Relaxed surfaces of Pd3Au7 (P3)

Miller indices refer to the conventional cell with roughly a = 7.5 Å, c = 23.8 Å. A slab's termination, or an adsorbate's site, needn't be the most stable one. Unless it was free, the lattice is the bulk crystal's, which may come from another functional.

A (0001) slab (49 Au and 21 Pd atoms), relaxed in r2SCAN with the first 35 atoms held:
70
Lattice="7.5397 0 0 -3.7698 6.5295 0 0 0 35.6754" pbc="T T F"
Au 0 0 5.848
Au 4.846 0.938 5.928
Au 2.16 1.864 5.928
Au -0.546 2.802 5.925
Au 4.304 3.727 5.928
Au 1.617 4.656 5.925
Au -1.07 5.602 5.925
Pd 3.232 0.622 8.304
Au 0.544 1.568 8.32
Pd 5.385 2.488 8.304
Pd 2.693 3.419 8.304
Pd 0 4.353 8.293
Au -2.684 5.275 8.32
Au 2.14 6.217 8.32
Pd 0 0 10.666
Au 4.854 0.944 10.672
Au 2.16 1.854 10.672
Au -0.556 2.806 10.667
Au 4.295 3.732 10.672
Au 1.618 4.645 10.667
Au -1.062 5.608 10.667
Pd 3.235 0.621 13.032
Au 0.543 1.565 13.033
Pd 5.385 2.492 13.032
Pd 2.69 3.417 13.032
Pd 0 4.353 13.031
Au -2.687 5.277 13.033
Au 2.143 6.218 13.033
Pd 0 0 15.393
Au 4.852 0.944 15.395
Au 2.161 1.856 15.395
Au -0.553 2.804 15.394
Au 4.296 3.73 15.395
Au 1.618 4.648 15.394
Au -1.065 5.607 15.394
Pd 3.234 0.62 17.758
Au 0.543 1.565 17.757
Pd 5.386 2.49 17.758
Pd 2.69 3.419 17.758
Pd 0 4.353 17.759
Au -2.686 5.276 17.757
Au 2.143 6.218 17.757
Pd 0 0 20.119
Au 4.853 0.943 20.12
Au 2.16 1.856 20.12
Au -0.555 2.803 20.122
Au 4.297 3.731 20.12
Au 1.619 4.647 20.122
Au -1.065 5.608 20.122
Pd 3.236 0.622 22.485
Au 0.538 1.561 22.482
Pd 5.383 2.492 22.485
Pd 2.69 3.416 22.485
Pd 0 4.353 22.488
Au -2.687 5.283 22.482
Au 2.149 6.215 22.482
Au 4.857 0.941 24.83
Au 2.156 1.853 24.83
Au -0.546 2.8 24.846
Au 4.296 3.736 24.83
Au 1.618 4.657 24.846
Au -1.072 5.603 24.846
Pd 0 0 24.871
Pd 0 4.353 27.177
Au 3.238 0.611 27.321
Au 0.543 1.56 27.278
Au 5.392 2.499 27.321
Au 2.68 3.42 27.321
Au -2.69 5.279 27.278
Au 2.147 6.219 27.278

A (0001) slab with O added as an adsorbate (49 Au, 1 O and 21 Pd atoms), relaxed in r2SCAN with the first 35 atoms held:
71
Lattice="7.5397 0 0 -3.7698 6.5295 0 0 0 35.6754" pbc="T T F"
Au 0 0 5.848
Au 4.846 0.938 5.928
Au 2.16 1.864 5.928
Au -0.546 2.802 5.925
Au 4.304 3.727 5.928
Au 1.617 4.656 5.925
Au -1.07 5.602 5.925
Pd 3.232 0.622 8.304
Au 0.544 1.568 8.32
Pd 5.385 2.488 8.304
Pd 2.693 3.419 8.304
Pd 0 4.353 8.293
Au -2.684 5.275 8.32
Au 2.14 6.217 8.32
Pd 0 0 10.666
Au 4.854 0.944 10.672
Au 2.16 1.854 10.672
Au -0.556 2.806 10.667
Au 4.295 3.732 10.672
Au 1.618 4.645 10.667
Au -1.062 5.608 10.667
Pd 3.235 0.621 13.032
Au 0.543 1.565 13.033
Pd 5.385 2.492 13.032
Pd 2.69 3.417 13.032
Pd 0 4.353 13.031
Au -2.687 5.277 13.033
Au 2.143 6.218 13.033
Pd 0 0 15.393
Au 4.852 0.944 15.395
Au 2.161 1.856 15.395
Au -0.553 2.804 15.394
Au 4.296 3.73 15.395
Au 1.618 4.648 15.394
Au -1.065 5.607 15.394
Pd 3.227 0.623 17.759
Au 0.539 1.567 17.758
Pd 5.381 2.492 17.758
Pd 2.687 3.421 17.757
Pd -0.004 4.354 17.758
Au -2.691 5.28 17.755
Au 2.14 6.22 17.755
Pd 7.53 0.007 20.121
Au 4.844 0.946 20.115
Au 2.153 1.858 20.12
Au -0.56 2.806 20.122
Au 4.288 3.738 20.115
Au 1.61 4.651 20.118
Au -1.073 5.61 20.119
Pd 3.225 0.627 22.486
Au 0.533 1.563 22.497
Pd 5.372 2.497 22.471
Pd 2.675 3.414 22.476
Pd -0.013 4.353 22.48
Au -2.7 5.293 22.477
Au 2.141 6.222 22.477
Au 4.845 0.94 24.83
Au 2.159 1.851 24.848
Au -0.562 2.818 24.838
Au 4.281 3.747 24.795
Au 1.595 4.678 24.835
Au -1.07 5.619 24.844
Pd 7.515 0.011 24.892
Au 0.509 1.57 27.243
Pd -0.061 4.276 27.204
Au -2.673 5.258 27.211
Au 5.343 2.48 27.253
Au 2.653 3.435 27.256
Au 2.269 6.23 27.32
Au 3.115 0.745 27.487
O 0.505 5.789 28.422

A (0001) slab with O added as an adsorbate (49 Au, 1 O and 21 Pd atoms), relaxed in r2SCAN with the first 35 atoms held:
71
Lattice="7.5397 0 0 -3.7698 6.5295 0 0 0 35.6754" pbc="T T F"
Au 0 0 5.848
Au 4.846 0.938 5.928
Au 2.16 1.864 5.928
Au -0.546 2.802 5.925
Au 4.304 3.727 5.928
Au 1.617 4.656 5.925
Au -1.07 5.602 5.925
Pd 3.232 0.622 8.304
Au 0.544 1.568 8.32
Pd 5.385 2.488 8.304
Pd 2.693 3.419 8.304
Pd 0 4.353 8.293
Au -2.684 5.275 8.32
Au 2.14 6.217 8.32
Pd 0 0 10.666
Au 4.854 0.944 10.672
Au 2.16 1.854 10.672
Au -0.556 2.806 10.667
Au 4.295 3.732 10.672
Au 1.618 4.645 10.667
Au -1.062 5.608 10.667
Pd 3.235 0.621 13.032
Au 0.543 1.565 13.033
Pd 5.385 2.492 13.032
Pd 2.69 3.417 13.032
Pd 0 4.353 13.031
Au -2.687 5.277 13.033
Au 2.143 6.218 13.033
Pd 0 0 15.393
Au 4.852 0.944 15.395
Au 2.161 1.856 15.395
Au -0.553 2.804 15.394
Au 4.296 3.73 15.395
Au 1.618 4.648 15.394
Au -1.065 5.607 15.394
Pd 3.234 0.618 17.755
Au 0.544 1.56 17.755
Pd 5.387 2.486 17.759
Pd 2.692 3.416 17.759
Pd 0.001 4.35 17.756
Au -2.686 5.273 17.757
Au 2.145 6.214 17.757
Au 4.855 0.935 20.117
Au 2.156 1.848 20.114
Au -0.557 2.796 20.119
Au 4.293 3.719 20.121
Au 1.619 4.64 20.122
Au -1.064 5.598 20.116
Pd 3.773 6.518 20.117
Pd 3.238 0.616 22.466
Au 0.536 1.55 22.476
Pd 5.383 2.485 22.491
Pd 2.686 3.401 22.49
Pd -0.002 4.348 22.476
Au -2.687 5.27 22.482
Au 2.153 6.21 22.478
Au 4.863 0.946 24.828
Au 2.133 1.836 24.822
Au 4.299 3.703 24.838
Au 1.607 4.654 24.827
Au -1.067 5.581 24.826
Au -0.55 2.784 24.869
Pd -3.763 6.52 24.868
Au 3.219 0.598 27.241
Pd -0.007 4.378 27.21
Au -2.725 5.253 27.223
Au 2.115 6.217 27.23
Au 2.624 3.407 27.261
Au 0.547 1.424 27.372
Au 5.165 2.486 27.676
O -0.481 2.9 28.501

A (0001) slab with O2H added as an adsorbate (49 Au, 1 H, 2 O and 21 Pd atoms), relaxed in r2SCAN with the first 35 atoms held:
73
Lattice="7.5397 0 0 -3.7698 6.5295 0 0 0 35.6754" pbc="T T F"
Au 0 0 5.848
Au 4.846 0.938 5.928
Au 2.16 1.864 5.928
Au -0.546 2.802 5.925
Au 4.304 3.727 5.928
Au 1.617 4.656 5.925
Au -1.07 5.602 5.925
Pd 3.232 0.622 8.304
Au 0.544 1.568 8.32
Pd 5.385 2.488 8.304
Pd 2.693 3.419 8.304
Pd 0 4.353 8.293
Au -2.684 5.275 8.32
Au 2.14 6.217 8.32
Pd 0 0 10.666
Au 4.854 0.944 10.672
Au 2.16 1.854 10.672
Au -0.556 2.806 10.667
Au 4.295 3.732 10.672
Au 1.618 4.645 10.667
Au -1.062 5.608 10.667
Pd 3.235 0.621 13.032
Au 0.543 1.565 13.033
Pd 5.385 2.492 13.032
Pd 2.69 3.417 13.032
Pd 0 4.353 13.031
Au -2.687 5.277 13.033
Au 2.143 6.218 13.033
Pd 0 0 15.393
Au 4.852 0.944 15.395
Au 2.161 1.856 15.395
Au -0.553 2.804 15.394
Au 4.296 3.73 15.395
Au 1.618 4.648 15.394
Au -1.065 5.607 15.394
Pd 3.233 0.62 17.761
Au 0.543 1.563 17.757
Pd 5.385 2.488 17.76
Pd 2.693 3.418 17.76
Pd 0.001 4.352 17.757
Au -2.685 5.277 17.758
Au 2.143 6.215 17.757
Au 4.855 0.939 20.119
Au 2.16 1.854 20.118
Au -0.552 2.803 20.122
Au 4.3 3.731 20.118
Au 1.619 4.644 20.122
Au -1.062 5.605 20.123
Pd -3.769 6.528 20.115
Pd 3.241 0.62 22.486
Au 0.539 1.556 22.481
Pd 5.383 2.485 22.485
Pd 2.694 3.41 22.484
Pd 0.002 4.349 22.49
Au -2.681 5.283 22.482
Au 2.154 6.208 22.482
Au 4.869 0.939 24.824
Au 2.162 1.842 24.82
Au 4.299 3.732 24.812
Au -0.535 2.815 24.861
Au 1.611 4.647 24.861
Au -1.047 5.586 24.866
Pd -3.761 6.528 24.856
Au -2.707 5.274 27.249
Au 3.234 0.622 27.304
Au 0.545 1.541 27.268
Au 5.385 2.489 27.314
Au 2.694 3.408 27.308
Pd 0.005 4.335 27.313
Au 2.157 6.224 27.258
O 0.111 4.32 29.31
O -0.347 5.548 29.84
H -1.273 5.347 30.052

A (0001) slab with O2H added as an adsorbate (49 Au, 1 H, 2 O and 21 Pd atoms), relaxed in r2SCAN with the first 35 atoms held:
73
Lattice="7.5397 0 0 -3.7698 6.5295 0 0 0 35.6754" pbc="T T F"
Au 0 0 5.848
Au 4.846 0.938 5.928
Au 2.16 1.864 5.928
Au -0.546 2.802 5.925
Au 4.304 3.727 5.928
Au 1.617 4.656 5.925
Au -1.07 5.602 5.925
Pd 3.232 0.622 8.304
Au 0.544 1.568 8.32
Pd 5.385 2.488 8.304
Pd 2.693 3.419 8.304
Pd 0 4.353 8.293
Au -2.684 5.275 8.32
Au 2.14 6.217 8.32
Pd 0 0 10.666
Au 4.854 0.944 10.672
Au 2.16 1.854 10.672
Au -0.556 2.806 10.667
Au 4.295 3.732 10.672
Au 1.618 4.645 10.667
Au -1.062 5.608 10.667
Pd 3.235 0.621 13.032
Au 0.543 1.565 13.033
Pd 5.385 2.492 13.032
Pd 2.69 3.417 13.032
Pd 0 4.353 13.031
Au -2.687 5.277 13.033
Au 2.143 6.218 13.033
Pd 0 0 15.393
Au 4.852 0.944 15.395
Au 2.161 1.856 15.395
Au -0.553 2.804 15.394
Au 4.296 3.73 15.395
Au 1.618 4.648 15.394
Au -1.065 5.607 15.394
Pd 3.235 0.624 17.758
Au 0.544 1.566 17.755
Pd 5.388 2.491 17.758
Pd 2.693 3.421 17.757
Pd 0.001 4.355 17.757
Au -2.684 5.279 17.756
Au 2.145 6.218 17.756
Pd 0.006 0 20.116
Au 4.86 0.945 20.115
Au 2.163 1.859 20.114
Au -0.55 2.806 20.12
Au 4.303 3.737 20.116
Au 1.623 4.65 20.119
Au -1.063 5.611 20.12
Pd 3.243 0.626 22.472
Au 0.545 1.563 22.476
Pd 5.386 2.504 22.483
Pd 2.703 3.417 22.479
Pd 0.011 4.36 22.474
Au -2.682 5.286 22.496
Au 2.164 6.218 22.479
Au 4.869 0.949 24.796
Au 2.163 1.854 24.823
Au -0.529 2.813 24.839
Au 4.281 3.746 24.846
Au 1.625 4.658 24.843
Au -1.048 5.588 24.834
Pd 0.024 0.041 24.897
Pd -0.032 4.415 27.186
Au 2.159 6.249 27.235
Au 3.276 0.632 27.26
Au 0.56 1.527 27.276
Au 5.413 2.504 27.273
Au 2.762 3.465 27.305
Au -2.67 5.301 27.266
O 1.377 2.742 29.097
O 0.484 3.871 29.342
H -0.269 3.431 29.764
